Relaxed structures: P6/mmm TaB2(10-11) on Fm-3m Al(100)

5 cells of TaB2(10-11) on 8 of Al(100), with [01-1-1] along [01-3]; the film is strained by +0.1% and −3.5% in the plane and +0.7% along its normal. The learned potential PET-MAD placed the film on the substrate, for up to three pairs of terminations. DFT then relaxed up to 6 Å on each side of the interface, with the rest of the substrate held and the rest of the film rigid, and the same atoms of each slab alone.

The strained slab of P6/mmm TaB2(10-11) alone (60 B and 30 Ta atoms), relaxed in r2SCAN+rVV10:
90
Lattice="2.8127 5.6254 0 -8.4381 5.6254 0 0 0 25.6" pbc="T T F"
B -2.091 3.705 7.232
B 0.722 4.83 7.232
B -7.717 5.955 7.232
B -4.904 7.08 7.232
B -2.091 8.205 7.231
B -3.279 2.559 7.469
B -0.466 3.683 7.47
B 2.346 4.808 7.47
B -6.092 5.934 7.469
B -3.279 7.059 7.47
Ta -1.264 1.442 7.674
Ta -4.077 4.817 7.674
Ta -1.264 5.942 7.674
Ta -6.889 8.192 7.674
Ta -4.077 9.317 7.674
B -0.095 2.638 9.327
B -5.72 4.888 9.328
B -2.907 6.013 9.327
B -0.095 7.138 9.328
B -5.72 9.388 9.327
Ta -2.106 3.761 9.674
Ta 0.707 4.886 9.674
Ta -7.731 6.011 9.674
Ta -4.919 7.137 9.674
Ta -2.106 8.262 9.674
B -1.308 1.527 9.995
B -4.121 4.902 9.995
B -1.308 6.027 9.995
B -6.934 8.277 9.995
B -4.121 9.402 9.995
B -3.735 3.833 11.397
B -0.922 4.958 11.397
B 1.891 6.083 11.397
B -6.548 7.208 11.397
B -3.735 8.333 11.397
Ta -0.13 2.723 11.762
Ta -5.755 4.973 11.762
Ta -2.943 6.098 11.762
Ta -0.13 7.223 11.762
Ta -5.755 9.473 11.762
B -2.146 3.876 12.105
B 0.667 5.001 12.105
B -7.771 6.126 12.105
B -4.958 7.252 12.105
B -2.146 8.377 12.105
B -1.776 2.839 13.498
B 1.037 3.964 13.498
B -7.401 5.089 13.498
B -4.588 6.214 13.498
B -1.776 7.34 13.498
Ta -3.797 3.986 13.849
Ta -0.985 5.111 13.849
Ta 1.828 6.236 13.849
Ta -6.61 7.361 13.849
Ta -3.797 8.486 13.849
B -0.187 2.881 14.193
B -5.813 5.131 14.193
B -3 6.256 14.193
B -0.187 7.382 14.193
B -5.813 9.632 14.193
B 0.185 1.809 15.589
B -5.44 4.059 15.589
B -2.627 5.184 15.589
B 0.185 6.309 15.589
B -5.44 8.559 15.589
Ta -1.833 2.954 15.919
Ta 0.98 4.079 15.919
Ta -7.459 5.204 15.919
Ta -4.646 6.329 15.919
Ta -1.833 7.454 15.919
B -1.026 0.7 16.269
B -3.839 4.075 16.269
B -1.026 5.2 16.269
B -6.651 7.45 16.269
B -3.839 8.575 16.269
Ta 0.132 1.924 17.913
Ta -5.494 4.174 17.913
Ta -2.681 5.299 17.913
Ta 0.132 6.424 17.913
Ta -5.494 8.674 17.913
B -3.482 3.06 18.092
B -0.669 4.185 18.092
B 2.143 5.31 18.092
B -6.295 6.436 18.092
B -3.482 7.561 18.092
B -1.848 3.015 18.341
B 0.964 4.14 18.341
B -7.474 5.265 18.341
B -4.661 6.39 18.341
B -1.848 7.515 18.341
